Relaxed structures from a DFT study of atomic Br adsorbed on hydroxylated α-Al2O3(0001), with 15.3 bridging OH per nm²

They can include metastable forms and reference structures, such as a clean host or a free molecule. Learned potentials proposed many of the starting structures, and made any amorphous part.

A slab (Al49BrH21O84, net moment 1 μB), relaxed in r2SCAN+rVV10 with the first 35 atoms held:
155
Lattice="12.5758 0 0 -6.2879 10.891 0 0 0 24" pbc="T T F"
Al 0.001 0 5
Al 8.085 1.556 5
Al 3.594 3.112 5
Al -0.897 4.668 5
Al 7.187 6.224 5
Al 2.696 7.78 5
Al -1.796 9.335 5
O 11.002 0.59 5.137
O 1.299 1.069 5.137
O 3.871 1.453 5.137
O 6.511 2.146 5.137
O 9.383 2.625 5.137
O -0.621 3.009 5.137
O 2.019 3.702 5.137
O 4.892 4.181 5.137
O 7.464 4.565 5.137
O -2.472 5.258 5.137
O 0.401 5.737 5.137
O 2.972 6.121 5.137
O 5.612 6.814 5.137
O -4.091 7.293 5.137
O -1.519 7.677 5.137
O 1.121 8.369 5.137
O 3.994 8.848 5.137
O 6.565 9.233 5.137
O -3.37 9.925 5.137
O -0.498 10.404 5.137
O 2.074 10.789 5.137
Al 5.391 1.038 6.002
Al 0.899 2.594 6.002
Al 8.984 4.149 6.002
Al 4.492 5.705 6.002
Al 0.001 7.261 6.002
Al -4.49 8.817 6.002
Al 3.594 10.373 6.002
Al 2.694 0.52 6.28
Al 10.78 2.075 6.281
Al 6.289 3.632 6.282
Al 1.798 5.187 6.281
Al -2.694 6.741 6.281
Al 5.39 8.298 6.282
Al 0.9 9.854 6.28
O 4.276 0.066 7.279
O 6.788 0.558 7.279
O 9.597 0.932 7.279
O -0.217 1.622 7.278
O 2.298 2.115 7.277
O 5.106 2.488 7.279
O 7.869 3.177 7.281
O 10.382 3.671 7.278
O 0.614 4.045 7.278
O 3.377 4.734 7.28
O 5.891 5.226 7.279
O 8.699 5.601 7.279
O -1.114 6.289 7.28
O 1.399 6.783 7.279
O 4.209 7.156 7.279
O 6.972 7.845 7.282
O -3.092 8.339 7.278
O -0.283 8.713 7.279
O 2.479 9.4 7.281
O 4.992 9.894 7.278
O -4.773 10.268 7.28
Al -1.795 9.335 8.138
Al 8.087 1.555 8.153
Al 3.593 3.113 8.152
Al -0.899 4.667 8.153
Al 7.188 6.222 8.154
Al 2.699 7.778 8.154
Al 6.286 10.89 8.151
Al 5.391 1.041 8.607
Al 0.893 2.6 8.608
Al 8.98 4.149 8.613
Al 4.49 5.705 8.614
Al 0.003 7.258 8.611
Al -4.495 8.816 8.614
Al 3.591 10.373 8.614
O 8.359 0.12 9.466
O 11.186 0.475 9.469
O 1.104 0.966 9.455
O 3.868 1.67 9.461
O 6.695 2.034 9.466
O 9.198 2.518 9.466
O -0.624 3.233 9.462
O 2.205 3.589 9.464
O 4.706 4.071 9.468
O 7.463 4.788 9.466
O -2.289 5.144 9.469
O 0.215 5.63 9.466
O 2.971 6.344 9.464
O 5.797 6.701 9.468
O 8.301 7.188 9.469
O -1.523 7.894 9.458
O 1.304 8.257 9.47
O 3.809 8.743 9.467
O 6.565 9.456 9.464
O -3.178 9.82 9.469
O -0.682 10.298 9.468
Al 2.67 0.533 10.36
Al 10.783 2.071 10.39
Al 6.291 3.628 10.393
Al 1.8 5.184 10.391
Al -2.697 6.732 10.398
Al 5.393 8.297 10.392
Al 0.91 9.851 10.399
Al 12.557 0.017 10.73
Al 8.066 1.576 10.724
Al 3.573 3.132 10.729
Al -0.918 4.686 10.725
Al 7.162 6.242 10.727
Al 2.676 7.798 10.727
Al -1.8 9.316 10.693
O 4.142 0.013 11.57
O 6.926 0.449 11.601
H 4.899 0.638 11.611
O 9.605 1.096 11.567
O -0.421 1.541 11.623
O 2.445 1.994 11.587
H 0.332 2.156 11.648
O 5.116 2.644 11.561
O 7.662 3.095 11.628
O -2.046 3.554 11.607
O 0.623 4.21 11.567
O 3.17 4.651 11.629
O 6.034 5.109 11.606
O 8.704 5.771 11.573
O -1.324 6.207 11.626
O 1.547 6.667 11.607
O 4.217 7.323 11.569
O 6.766 7.765 11.627
O -2.944 8.239 11.6
H 7.521 8.377 11.648
O -0.275 8.879 11.57
O 2.274 9.321 11.628
O 5.149 9.778 11.615
O -4.745 10.446 11.553
H 8.415 3.71 11.655
H 3.923 5.265 11.656
H -0.572 6.823 11.66
H 3.024 9.94 11.657
H -1.667 3.276 12.444
H 6.399 4.828 12.448
H 1.922 6.392 12.447
H 7.255 0.194 12.465
H 9.775 1.335 12.478
H 2.729 1.746 12.473
H 5.277 2.83 12.486
H 0.794 4.45 12.477
H 8.876 6.013 12.483
H 4.385 7.57 12.478
H -2.608 8.007 12.468
H -0.145 9.124 12.487
H 5.531 9.499 12.45
H -4.556 10.634 12.476
Br -2.432 10.858 14.023

A slab (Al49BrH21O84, net moment 1 μB), relaxed in r2SCAN+rVV10 with the first 35 atoms held:
155
Lattice="12.5758 0 0 -6.2879 10.891 0 0 0 24" pbc="T T F"
Al 0.001 0 5
Al 8.085 1.556 5
Al 3.594 3.112 5
Al -0.897 4.668 5
Al 7.187 6.224 5
Al 2.696 7.78 5
Al -1.796 9.335 5
O 11.002 0.59 5.137
O 1.299 1.069 5.137
O 3.871 1.453 5.137
O 6.511 2.146 5.137
O 9.383 2.625 5.137
O -0.621 3.009 5.137
O 2.019 3.702 5.137
O 4.892 4.181 5.137
O 7.464 4.565 5.137
O -2.472 5.258 5.137
O 0.401 5.737 5.137
O 2.972 6.121 5.137
O 5.612 6.814 5.137
O -4.091 7.293 5.137
O -1.519 7.677 5.137
O 1.121 8.369 5.137
O 3.994 8.848 5.137
O 6.565 9.233 5.137
O -3.37 9.925 5.137
O -0.498 10.404 5.137
O 2.074 10.789 5.137
Al 5.391 1.038 6.002
Al 0.899 2.594 6.002
Al 8.984 4.149 6.002
Al 4.492 5.705 6.002
Al 0.001 7.261 6.002
Al -4.49 8.817 6.002
Al 3.594 10.373 6.002
Al 2.697 0.519 6.28
Al 10.779 2.076 6.279
Al 6.289 3.631 6.281
Al 1.798 5.188 6.282
Al -2.694 6.743 6.281
Al 5.39 8.297 6.281
Al 0.899 9.854 6.282
O 4.275 0.065 7.281
O 6.789 0.558 7.278
O 9.599 0.933 7.281
O -0.215 1.622 7.279
O 2.297 2.114 7.279
O 5.106 2.488 7.279
O 7.867 3.177 7.279
O 10.382 3.671 7.277
O 0.614 4.044 7.279
O 3.377 4.733 7.28
O 5.89 5.227 7.277
O 8.699 5.601 7.278
O -1.114 6.289 7.28
O 1.399 6.782 7.279
O 4.208 7.157 7.279
O 6.971 7.845 7.28
O -3.092 8.339 7.279
O -0.283 8.712 7.279
O 2.48 9.4 7.281
O 4.992 9.895 7.278
O -4.774 10.269 7.279
Al 0.002 0 8.138
Al 8.082 1.555 8.152
Al 3.596 3.111 8.153
Al -0.898 4.669 8.152
Al 7.186 6.222 8.153
Al 2.696 7.777 8.154
Al -1.793 9.334 8.153
Al 5.387 1.037 8.614
Al 0.9 2.596 8.607
Al 8.977 4.156 8.608
Al 4.489 5.705 8.613
Al -0.001 7.261 8.614
Al -4.489 8.813 8.611
Al 3.59 10.372 8.614
O 8.361 0.121 9.464
O 11.194 0.485 9.469
O 1.114 0.962 9.467
O 3.868 1.676 9.466
O 6.695 2.031 9.469
O 9.189 2.522 9.456
O -0.624 3.225 9.462
O 2.204 3.589 9.465
O 4.707 4.074 9.466
O 7.46 4.789 9.462
O -2.286 5.145 9.464
O 0.214 5.627 9.468
O 2.971 6.344 9.465
O 5.795 6.7 9.468
O 8.299 7.186 9.466
O -1.521 7.9 9.464
O 1.306 8.257 9.468
O 3.809 8.743 9.468
O 6.562 9.449 9.458
O -3.187 9.813 9.469
O -0.683 10.299 9.467
Al 2.706 0.515 10.398
Al 10.755 2.089 10.36
Al 6.291 3.627 10.39
Al 1.8 5.184 10.393
Al -2.692 6.74 10.391
Al 5.387 8.287 10.398
Al 0.901 9.852 10.392
Al 8.066 1.573 10.73
Al 3.574 3.132 10.724
Al -0.918 4.688 10.729
Al 7.166 6.242 10.725
Al 2.671 7.798 10.727
Al -1.816 9.355 10.726
Al 6.285 10.87 10.692
O 6.945 0.443 11.614
O 9.628 1.11 11.554
O -0.348 1.567 11.57
O 2.432 2.006 11.599
H 0.41 2.19 11.612
O 5.112 2.652 11.567
O 7.664 3.097 11.623
O -2.046 3.55 11.587
H 8.417 3.711 11.647
O 0.625 4.201 11.56
O 3.171 4.651 11.627
O 6.038 5.11 11.607
O 8.707 5.766 11.567
O -1.322 6.207 11.629
O 1.543 6.665 11.606
O 4.213 7.326 11.573
O 6.76 7.763 11.626
O -2.944 8.223 11.607
O -0.275 8.879 11.569
O 2.274 9.32 11.627
O 5.139 9.794 11.598
H 3.028 9.933 11.648
O -4.766 10.433 11.569
O -2.218 10.877 11.628
H 4.819 0.606 11.657
H 3.924 5.265 11.655
H -0.568 6.821 11.657
H 7.511 8.379 11.659
H 6.419 4.831 12.443
H 1.909 6.383 12.447
H -2.568 7.947 12.446
H 7.325 0.164 12.451
H 9.818 1.3 12.477
H 2.756 1.751 12.466
H 5.28 2.893 12.478
H -1.763 3.303 12.474
H 0.786 4.384 12.485
H 8.877 6.008 12.477
H 4.385 7.567 12.483
H -0.107 9.125 12.478
H 5.472 9.566 12.469
H -4.634 10.674 12.486
Br -0.635 1.511 14.02

A slab (Al49BrH21O84, net moment 1 μB), relaxed in r2SCAN+rVV10 with the first 35 atoms held:
155
Lattice="12.5758 0 0 -6.2879 10.891 0 0 0 24" pbc="T T F"
Al 0.001 0 5
Al 8.085 1.556 5
Al 3.594 3.112 5
Al -0.897 4.668 5
Al 7.187 6.224 5
Al 2.696 7.78 5
Al -1.796 9.335 5
O 11.002 0.59 5.137
O 1.299 1.069 5.137
O 3.871 1.453 5.137
O 6.511 2.146 5.137
O 9.383 2.625 5.137
O -0.621 3.009 5.137
O 2.019 3.702 5.137
O 4.892 4.181 5.137
O 7.464 4.565 5.137
O -2.472 5.258 5.137
O 0.401 5.737 5.137
O 2.972 6.121 5.137
O 5.612 6.814 5.137
O -4.091 7.293 5.137
O -1.519 7.677 5.137
O 1.121 8.369 5.137
O 3.994 8.848 5.137
O 6.565 9.233 5.137
O -3.37 9.925 5.137
O -0.498 10.404 5.137
O 2.074 10.789 5.137
Al 5.391 1.038 6.002
Al 0.899 2.594 6.002
Al 8.984 4.149 6.002
Al 4.492 5.705 6.002
Al 0.001 7.261 6.002
Al -4.49 8.817 6.002
Al 3.594 10.373 6.002
Al 2.696 0.52 6.282
Al 10.78 2.075 6.281
Al 6.288 3.63 6.281
Al 1.797 5.187 6.282
Al -2.692 6.743 6.28
Al 5.389 8.299 6.28
Al 0.899 9.854 6.281
O 4.275 0.065 7.281
O 6.788 0.559 7.277
O 9.597 0.934 7.278
O -0.216 1.622 7.28
O 2.298 2.114 7.279
O 5.106 2.489 7.279
O 7.869 3.178 7.28
O 10.382 3.672 7.279
O 0.615 4.045 7.279
O 3.378 4.733 7.281
O 5.891 5.227 7.278
O 8.7 5.601 7.279
O -1.114 6.288 7.281
O 1.399 6.782 7.278
O 4.209 7.156 7.281
O 6.971 7.845 7.279
O -3.093 8.338 7.279
O -0.284 8.711 7.279
O 2.478 9.401 7.278
O 4.993 9.895 7.277
O -4.776 10.267 7.279
Al 7.187 6.223 8.138
Al 0 0.002 8.152
Al 8.084 1.555 8.153
Al 3.595 3.11 8.154
Al -0.895 4.666 8.154
Al 2.693 7.778 8.151
Al -1.794 9.334 8.153
Al 5.387 1.037 8.613
Al 0.897 2.593 8.614
Al 8.986 4.146 8.611
Al 4.488 5.705 8.614
Al -0.002 7.261 8.614
Al -4.49 8.82 8.607
Al 3.587 10.379 8.608
O 8.359 0.121 9.462
O 11.188 0.477 9.464
O 1.113 0.96 9.468
O 3.869 1.676 9.465
O 6.694 2.033 9.468
O 9.198 2.518 9.466
O -0.622 3.232 9.464
O 2.204 3.589 9.468
O 4.708 4.076 9.468
O 7.46 4.782 9.458
O -2.289 5.146 9.47
O 0.215 5.631 9.467
O 2.972 6.345 9.464
O 5.805 6.708 9.468
O 8.301 7.186 9.468
O -1.522 7.899 9.466
O 1.305 8.254 9.469
O 3.799 8.745 9.455
O 6.562 9.449 9.461
O -3.186 9.813 9.466
O -0.683 10.297 9.466
Al 2.698 0.516 10.393
Al 10.782 2.072 10.391
Al 6.286 3.62 10.397
Al 1.8 5.185 10.392
Al -2.683 6.739 10.399
Al 5.365 8.312 10.36
Al 0.902 9.851 10.39
Al 12.556 0.02 10.729
Al 8.064 1.574 10.724
Al 3.569 3.13 10.727
Al -0.917 4.687 10.726
Al 7.183 6.204 10.692
Al 2.676 7.796 10.729
Al -1.815 9.355 10.724
O 6.936 0.443 11.607
O 9.605 1.099 11.567
O -0.423 1.54 11.628
O 2.441 1.997 11.606
O 5.111 2.659 11.573
O 7.658 3.095 11.626
O -2.046 3.555 11.607
O 0.624 4.212 11.569
O 3.172 4.653 11.627
O 6.038 5.128 11.599
H 3.927 5.266 11.647
O 8.708 5.768 11.57
O -1.319 6.21 11.628
O 1.556 6.666 11.615
O 4.237 7.334 11.553
O 6.837 7.792 11.57
O -2.955 8.229 11.6
H 7.594 8.417 11.61
O -0.276 8.876 11.567
O 2.274 9.321 11.623
O 5.14 9.773 11.587
H 3.027 9.935 11.647
O -4.765 10.422 11.56
O -2.219 10.874 11.628
H 4.822 0.598 11.655
H 0.331 2.153 11.656
H 8.41 3.711 11.66
H -0.569 6.828 11.657
H 7.316 0.164 12.444
H 2.806 1.716 12.448
H -1.671 3.28 12.446
H 1.938 6.387 12.45
H 9.776 1.34 12.477
H 5.283 2.9 12.483
H 0.792 4.458 12.478
H 6.371 4.897 12.469
H 8.836 6.014 12.487
H 4.427 7.523 12.476
H -2.626 7.973 12.465
H -0.107 9.116 12.478
H 5.424 9.525 12.473
H -4.602 10.607 12.485
Br 6.549 7.746 14.021

The free adsorbate (Br2), relaxed in r2SCAN+rVV10:
2
Br2
Br 1.138 0.106 -0.031
Br -1.138 -0.106 0.031
